Relaxed structures from a DFT study of cyclo[CH(Si)CHCHCHCH] adsorbed on Si-terminated IrSi(011) (axes b < a < c)

They can include metastable forms and reference structures, such as a clean host or a free molecule. Learned potentials proposed many of the starting structures, and made any amorphous part.

A slab (C5H5Ir48Si49), relaxed in rev-vdW-DF2 with the first 48 atoms held:
107
Lattice="13.176 0 0 -5.5698 11.9409 0 0 0 25" pbc="T T F"
Si 6.923 2.416 6
Si -0.296 2.818 6
Si 2.237 5.401 6
Si 8.194 5.803 6
Si -2.449 8.386 6
Si 3.507 8.788 6
Si 6.04 11.371 6
Si -1.179 11.774 6
Ir 0.398 0.6 6.788
Ir 4.62 2.107 6.788
Ir 8.888 3.585 6.788
Ir -0.066 5.092 6.788
Ir 4.201 6.571 6.788
Ir 8.423 8.078 6.788
Ir -0.485 9.556 6.788
Ir 3.737 11.063 6.788
Ir 6.696 0.194 7.05
Ir 10.963 1.672 7.05
Ir 2.009 3.179 7.05
Ir 6.277 4.657 7.05
Ir -2.677 6.164 7.05
Ir 1.59 7.643 7.05
Ir 5.812 9.15 7.05
Ir -3.096 10.628 7.05
Si 2.703 0.961 7.837
Si 8.66 1.364 7.837
Si 11.193 3.947 7.837
Si 3.973 4.349 7.837
Si 6.506 6.932 7.837
Si -0.713 7.334 7.837
Si 1.82 9.917 7.837
Si 7.777 10.319 7.837
Si 12.434 0.724 8.916
Si 5.215 1.126 8.916
Si 7.747 3.709 8.916
Si 0.528 4.111 8.916
Si 3.061 6.694 8.916
Si 9.018 7.096 8.916
Si -1.625 9.68 8.916
Si 4.331 10.082 8.916
Ir 10.131 0.415 9.704
Ir 1.222 1.894 9.704
Ir 5.444 3.401 9.704
Ir 9.712 4.879 9.704
Ir 0.758 6.386 9.704
Ir 5.025 7.864 9.704
Ir -3.929 9.371 9.704
Ir 0.339 10.849 9.704
Ir 7.528 1.514 9.907
Ir -1.378 3.004 9.94
Ir 2.849 4.502 9.885
Ir 7.103 5.953 9.919
Ir -1.838 7.482 9.923
Ir 2.427 8.949 9.919
Ir 6.644 10.463 9.926
Ir -2.27 11.905 9.899
Si 3.573 2.248 10.652
Si 7.313 8.24 10.746
Si 2.631 11.235 10.738
Si 9.496 2.658 10.754
Si -1.163 5.259 10.78
Si 4.801 5.63 10.809
Si 0.142 8.628 10.762
Si -4.554 11.609 10.768
Si 1.468 5.544 11.788
Si 0.062 2.11 11.866
Si 6.088 2.536 11.917
Si 8.59 5.138 11.893
Si 3.905 8.071 11.91
Si -3.236 8.48 11.898
Si -0.792 11.097 11.877
Si 5.259 11.455 11.889
Ir 2.081 3.21 12.326
Ir 6.837 0.308 12.553
Ir 10.97 1.887 12.613
Ir 6.259 4.856 12.628
Ir -2.481 6.238 12.594
Ir 1.615 7.856 12.638
Ir 5.945 9.215 12.601
Ir -3.107 10.842 12.607
Ir 4.142 1.34 12.706
Ir 8.352 2.905 12.815
Ir 8.005 7.32 12.799
Ir -1.007 8.877 12.82
Ir 3.317 10.316 12.799
Ir 7.474 11.854 12.809
Ir -0.388 4.369 13.014
Ir 3.603 5.782 12.993
Si 9.084 0.657 13.401
Si 10.367 4.049 13.447
Si 8.207 9.61 13.426
Si 0.977 10.055 13.418
Si -0.254 6.672 13.46
Si 5.634 7.008 13.469
Si 1.827 1.151 13.625
Si 4.439 3.573 13.665
Si 1.86 4.455 14.282
C 2.032 1.722 15.502
C 4.012 3.208 15.539
C 2.453 3.215 15.679
C 3.289 0.976 15.849
C 4.375 1.781 15.831
H 5.407 1.447 15.956
H -2.25 11.832 15.968
H 1.145 1.452 16.093
H 4.499 3.958 16.181
H 2.168 3.56 16.686

A slab (C5H5Ir48Si49), relaxed in rev-vdW-DF2 with the first 48 atoms held:
107
Lattice="13.176 0 0 -5.5698 11.9409 0 0 0 25" pbc="T T F"
Si 6.923 2.416 6
Si -0.296 2.818 6
Si 2.237 5.401 6
Si 8.194 5.803 6
Si -2.449 8.386 6
Si 3.507 8.788 6
Si 6.04 11.371 6
Si -1.179 11.774 6
Ir 0.398 0.6 6.788
Ir 4.62 2.107 6.788
Ir 8.888 3.585 6.788
Ir -0.066 5.092 6.788
Ir 4.201 6.571 6.788
Ir 8.423 8.078 6.788
Ir -0.485 9.556 6.788
Ir 3.737 11.063 6.788
Ir 6.696 0.194 7.05
Ir 10.963 1.672 7.05
Ir 2.009 3.179 7.05
Ir 6.277 4.657 7.05
Ir -2.677 6.164 7.05
Ir 1.59 7.643 7.05
Ir 5.812 9.15 7.05
Ir -3.096 10.628 7.05
Si 2.703 0.961 7.837
Si 8.66 1.364 7.837
Si 11.193 3.947 7.837
Si 3.973 4.349 7.837
Si 6.506 6.932 7.837
Si -0.713 7.334 7.837
Si 1.82 9.917 7.837
Si 7.777 10.319 7.837
Si 12.434 0.724 8.916
Si 5.215 1.126 8.916
Si 7.747 3.709 8.916
Si 0.528 4.111 8.916
Si 3.061 6.694 8.916
Si 9.018 7.096 8.916
Si -1.625 9.68 8.916
Si 4.331 10.082 8.916
Ir 10.131 0.415 9.704
Ir 1.222 1.894 9.704
Ir 5.444 3.401 9.704
Ir 9.712 4.879 9.704
Ir 0.758 6.386 9.704
Ir 5.025 7.864 9.704
Ir -3.929 9.371 9.704
Ir 0.339 10.849 9.704
Ir 3.309 0.019 9.941
Ir 7.535 1.517 9.886
Ir 11.79 2.968 9.919
Ir 2.849 4.497 9.924
Ir 7.114 5.964 9.919
Ir -1.845 7.478 9.926
Ir 2.417 8.92 9.9
Ir 6.645 10.47 9.907
Si -1.176 5.255 10.746
Si 7.318 8.249 10.738
Si 2.689 11.203 10.653
Si 3.524 2.274 10.781
Si 9.488 2.646 10.809
Si 4.828 5.642 10.763
Si 0.133 8.624 10.769
Si -4.563 11.614 10.755
Si 6.155 2.56 11.788
Si 0.102 2.154 11.893
Si 8.592 5.087 11.91
Si 1.451 5.497 11.898
Si 3.896 8.113 11.877
Si -3.229 8.471 11.889
Si -0.82 11.067 11.867
Si 5.206 11.493 11.917
Ir 6.768 0.226 12.327
Ir 10.947 1.873 12.628
Ir 2.207 3.254 12.595
Ir 6.303 4.872 12.639
Ir -2.543 6.231 12.602
Ir 1.581 7.858 12.608
Ir 5.955 9.265 12.553
Ir -3.088 10.844 12.614
Ir 3.26 10.296 12.706
Ir -0.483 4.337 12.8
Ir 3.68 5.893 12.82
Ir 8.004 7.332 12.8
Ir -1.014 8.87 12.81
Ir 7.47 11.862 12.815
Ir 4.299 1.385 13.015
Ir 8.29 2.798 12.993
Si 1.878 1.066 13.448
Si -0.282 6.626 13.426
Si 5.665 7.071 13.418
Si 8.202 9.614 13.401
Si 4.434 3.689 13.461
Si 10.322 4.023 13.47
Si 0.945 10.108 13.626
Si 9.128 0.589 13.665
Si 6.548 1.469 14.284
C 8.704 0.224 15.539
C 1.155 10.677 15.503
C 7.145 0.229 15.68
C 2.414 9.932 15.849
C 3.499 10.738 15.83
H 2.446 8.847 15.968
H 4.531 10.404 15.953
H 0.269 10.406 16.096
H 9.191 0.974 16.181
H 6.861 0.575 16.688

A slab (C5H5Ir48Si49), relaxed in rev-vdW-DF2 with the first 48 atoms held:
107
Lattice="13.176 0 0 -5.5698 11.9409 0 0 0 25" pbc="T T F"
Si 6.923 2.416 6
Si -0.296 2.818 6
Si 2.237 5.401 6
Si 8.194 5.803 6
Si -2.449 8.386 6
Si 3.507 8.788 6
Si 6.04 11.371 6
Si -1.179 11.774 6
Ir 0.398 0.6 6.788
Ir 4.62 2.107 6.788
Ir 8.888 3.585 6.788
Ir -0.066 5.092 6.788
Ir 4.201 6.571 6.788
Ir 8.423 8.078 6.788
Ir -0.485 9.556 6.788
Ir 3.737 11.063 6.788
Ir 6.696 0.194 7.05
Ir 10.963 1.672 7.05
Ir 2.009 3.179 7.05
Ir 6.277 4.657 7.05
Ir -2.677 6.164 7.05
Ir 1.59 7.643 7.05
Ir 5.812 9.15 7.05
Ir -3.096 10.628 7.05
Si 2.703 0.961 7.837
Si 8.66 1.364 7.837
Si 11.193 3.947 7.837
Si 3.973 4.349 7.837
Si 6.506 6.932 7.837
Si -0.713 7.334 7.837
Si 1.82 9.917 7.837
Si 7.777 10.319 7.837
Si 12.434 0.724 8.916
Si 5.215 1.126 8.916
Si 7.747 3.709 8.916
Si 0.528 4.111 8.916
Si 3.061 6.694 8.916
Si 9.018 7.096 8.916
Si -1.625 9.68 8.916
Si 4.331 10.082 8.916
Ir 10.131 0.415 9.704
Ir 1.222 1.894 9.704
Ir 5.444 3.401 9.704
Ir 9.712 4.879 9.704
Ir 0.758 6.386 9.704
Ir 5.025 7.864 9.704
Ir -3.929 9.371 9.704
Ir 0.339 10.849 9.704
Ir 3.322 0.01 9.893
Ir 7.523 1.506 9.932
Ir -1.366 2.985 9.912
Ir 2.835 4.478 9.936
Ir 7.114 5.967 9.926
Ir -1.826 7.489 9.947
Ir 2.428 8.962 9.92
Ir 6.62 10.438 9.901
Si -4.564 11.632 10.609
Si 9.507 2.664 10.736
Si 3.487 2.269 10.796
Si -1.168 5.254 10.756
Si 4.824 5.631 10.755
Si 7.322 8.234 10.776
Si 0.135 8.629 10.762
Si 2.615 11.24 10.765
Si -0.718 11.147 11.744
Si 0.165 2.108 11.933
Si 6.107 2.485 11.915
Si 8.583 5.157 11.901
Si 1.464 5.425 11.906
Si 3.892 8.097 11.889
Si -3.279 8.416 11.9
Si 5.194 11.425 11.856
Ir -3.095 10.71 12.371
Ir 10.986 1.835 12.545
Ir 6.277 4.821 12.623
Ir -2.5 6.262 12.618
Ir 1.557 7.82 12.579
Ir 5.959 9.218 12.568
Ir 7.442 11.773 12.579
Ir 6.847 0.299 12.672
Ir 2.176 3.183 12.681
Ir 8.377 2.89 12.793
Ir -0.476 4.304 12.816
Ir 3.678 5.857 12.802
Ir 3.31 10.295 12.818
Ir 4.153 1.247 12.949
Ir 8.005 7.348 12.857
Ir -1.02 8.94 12.948
Si 9.114 0.657 13.421
Si 10.356 4.028 13.398
Si -0.277 6.608 13.444
Si 5.653 7.029 13.435
Si 4.404 3.59 13.475
Si 1.015 10.022 13.468
Si 8.201 9.713 13.631
Si 1.764 0.803 13.709
Si -1.589 11.067 14.172
C -4.711 10.444 15.445
C -3.861 11.776 15.463
H 7.446 10.605 15.836
C -2.437 11.285 15.896
H 1.31 0.498 16.251
C -3.904 9.488 16.258
H 3.695 0.068 16.502
H 8.899 8.502 16.543
C -2.662 9.941 16.505
H -1.876 9.382 17.015

A slab (C5H5Ir48Si49), relaxed in rev-vdW-DF2 with the first 48 atoms held:
107
Lattice="13.176 0 0 -5.5698 11.9409 0 0 0 25" pbc="T T F"
Si 6.923 2.416 6
Si -0.296 2.818 6
Si 2.237 5.401 6
Si 8.194 5.803 6
Si -2.449 8.386 6
Si 3.507 8.788 6
Si 6.04 11.371 6
Si -1.179 11.774 6
Ir 0.398 0.6 6.788
Ir 4.62 2.107 6.788
Ir 8.888 3.585 6.788
Ir -0.066 5.092 6.788
Ir 4.201 6.571 6.788
Ir 8.423 8.078 6.788
Ir -0.485 9.556 6.788
Ir 3.737 11.063 6.788
Ir 6.696 0.194 7.05
Ir 10.963 1.672 7.05
Ir 2.009 3.179 7.05
Ir 6.277 4.657 7.05
Ir -2.677 6.164 7.05
Ir 1.59 7.643 7.05
Ir 5.812 9.15 7.05
Ir -3.096 10.628 7.05
Si 2.703 0.961 7.837
Si 8.66 1.364 7.837
Si 11.193 3.947 7.837
Si 3.973 4.349 7.837
Si 6.506 6.932 7.837
Si -0.713 7.334 7.837
Si 1.82 9.917 7.837
Si 7.777 10.319 7.837
Si 12.434 0.724 8.916
Si 5.215 1.126 8.916
Si 7.747 3.709 8.916
Si 0.528 4.111 8.916
Si 3.061 6.694 8.916
Si 9.018 7.096 8.916
Si -1.625 9.68 8.916
Si 4.331 10.082 8.916
Ir 10.131 0.415 9.704
Ir 1.222 1.894 9.704
Ir 5.444 3.401 9.704
Ir 9.712 4.879 9.704
Ir 0.758 6.386 9.704
Ir 5.025 7.864 9.704
Ir -3.929 9.371 9.704
Ir 0.339 10.849 9.704
Ir 7.529 1.509 9.921
Ir 7.111 5.961 9.922
Ir -1.836 7.483 9.923
Ir 2.429 8.955 9.938
Ir 6.643 10.464 9.918
Ir -2.26 11.935 9.915
Ir -1.357 3.018 9.959
Ir 2.849 4.471 9.952
Si 3.534 2.253 10.742
Si 7.317 8.244 10.737
Si -4.551 11.614 10.742
Si 9.517 2.655 10.753
Si -1.173 5.279 10.776
Si 4.813 5.64 10.774
Si 0.145 8.63 10.761
Si 2.624 11.239 10.751
Si 1.493 5.497 11.725
Si 0.153 2.155 11.891
Si 6.16 2.506 11.869
Si 8.602 5.127 11.882
Si 3.893 8.083 11.912
Si -3.231 8.46 11.883
Si -0.755 11.12 11.882
Si 5.26 11.471 11.879
Ir 6.853 0.304 12.621
Ir 11.012 1.885 12.619
Ir 6.269 4.877 12.592
Ir -2.504 6.239 12.606
Ir 5.95 9.229 12.576
Ir -3.069 10.807 12.587
Ir 1.605 7.791 12.653
Ir 4.193 1.363 12.824
Ir 8.381 2.894 12.812
Ir 2.131 3.27 12.806
Ir 7.999 7.313 12.797
Ir -1.002 8.871 12.805
Ir 3.323 10.313 12.798
Ir 7.492 11.832 12.801
Ir -0.395 4.379 12.917
Ir 3.641 5.824 13.034
Si 9.119 0.654 13.414
Si 10.369 4.051 13.438
Si 8.215 9.597 13.396
Si 0.987 10.024 13.429
Si 1.864 1.016 13.476
Si 4.506 3.598 13.458
Si 5.664 7.046 13.47
Si -0.345 6.707 13.554
Si 1.625 5.128 14.225
H 0.685 7.639 16.016
C 1.163 5.408 16.116
C 0.303 6.622 16.076
C -1.006 6.232 16.303
H -1.873 6.893 16.304
C 0.23 4.311 16.435
H 0.52 3.265 16.517
C -1.046 4.809 16.502
H -1.951 4.224 16.662
H 2.12 5.474 16.652

A slab (C5H5Ir48Si49), relaxed in rev-vdW-DF2 with the first 48 atoms held:
107
Lattice="13.176 0 0 -5.5698 11.9409 0 0 0 25" pbc="T T F"
Si 6.923 2.416 6
Si -0.296 2.818 6
Si 2.237 5.401 6
Si 8.194 5.803 6
Si -2.449 8.386 6
Si 3.507 8.788 6
Si 6.04 11.371 6
Si -1.179 11.774 6
Ir 0.398 0.6 6.788
Ir 4.62 2.107 6.788
Ir 8.888 3.585 6.788
Ir -0.066 5.092 6.788
Ir 4.201 6.571 6.788
Ir 8.423 8.078 6.788
Ir -0.485 9.556 6.788
Ir 3.737 11.063 6.788
Ir 6.696 0.194 7.05
Ir 10.963 1.672 7.05
Ir 2.009 3.179 7.05
Ir 6.277 4.657 7.05
Ir -2.677 6.164 7.05
Ir 1.59 7.643 7.05
Ir 5.812 9.15 7.05
Ir -3.096 10.628 7.05
Si 2.703 0.961 7.837
Si 8.66 1.364 7.837
Si 11.193 3.947 7.837
Si 3.973 4.349 7.837
Si 6.506 6.932 7.837
Si -0.713 7.334 7.837
Si 1.82 9.917 7.837
Si 7.777 10.319 7.837
Si 12.434 0.724 8.916
Si 5.215 1.126 8.916
Si 7.747 3.709 8.916
Si 0.528 4.111 8.916
Si 3.061 6.694 8.916
Si 9.018 7.096 8.916
Si -1.625 9.68 8.916
Si 4.331 10.082 8.916
Ir 10.131 0.415 9.704
Ir 1.222 1.894 9.704
Ir 5.444 3.401 9.704
Ir 9.712 4.879 9.704
Ir 0.758 6.386 9.704
Ir 5.025 7.864 9.704
Ir -3.929 9.371 9.704
Ir 0.339 10.849 9.704
Ir 7.534 1.488 9.942
Ir -1.383 2.969 9.924
Ir 2.842 4.504 9.863
Ir -1.848 7.482 9.907
Ir 2.431 8.946 9.918
Ir 6.647 10.465 9.926
Ir -2.251 11.927 9.935
Ir 7.097 5.946 9.989
Si 3.523 2.284 10.639
Si -1.176 5.261 10.707
Si 0.145 8.617 10.743
Si 2.648 11.213 10.741
Si 9.493 2.652 10.79
Si 4.82 5.601 10.788
Si 7.301 8.257 10.753
Si -4.555 11.611 10.799
Si 6.201 2.571 11.713
Si 1.463 5.512 11.849
Si 0.116 2.101 11.93
Si 3.941 8.128 11.896
Si -3.242 8.486 11.883
Si -0.717 11.08 11.873
Si 5.324 11.461 11.897
Si 8.485 5.07 11.974
Ir 2.149 3.256 12.345
Ir -2.56 6.242 12.521
Ir 10.973 1.876 12.605
Ir 1.63 7.827 12.613
Ir -3.059 10.827 12.606
Ir 4.262 1.351 12.658
Ir 5.978 9.257 12.652
Ir 6.817 0.334 12.798
Ir -0.495 4.333 12.755
Ir 3.701 5.849 12.83
Ir 7.975 7.296 12.79
Ir -0.993 8.847 12.797
Ir 3.307 10.326 12.816
Ir 7.562 11.891 12.896
Ir 8.367 2.846 13.025
Ir 6.173 4.554 13.074
Si 10.368 4.066 13.44
Si -0.284 6.605 13.375
Si 5.666 6.994 13.446
Si 8.242 9.606 13.449
Si 9.182 0.61 13.452
Si 0.978 10.005 13.469
Si 2.022 1.175 13.681
Si 3.961 3.608 13.806
Si 6.143 2.264 14.184
C 2.7 1.618 15.517
C 3.742 2.804 15.541
C 5.128 2.151 15.875
C 3.49 0.46 16.039
H 1.815 1.85 16.134
C 4.794 0.741 16.222
H -2.524 11.417 16.204
H 3.465 3.539 16.313
H 5.546 0.018 16.544
H 5.691 2.698 16.648
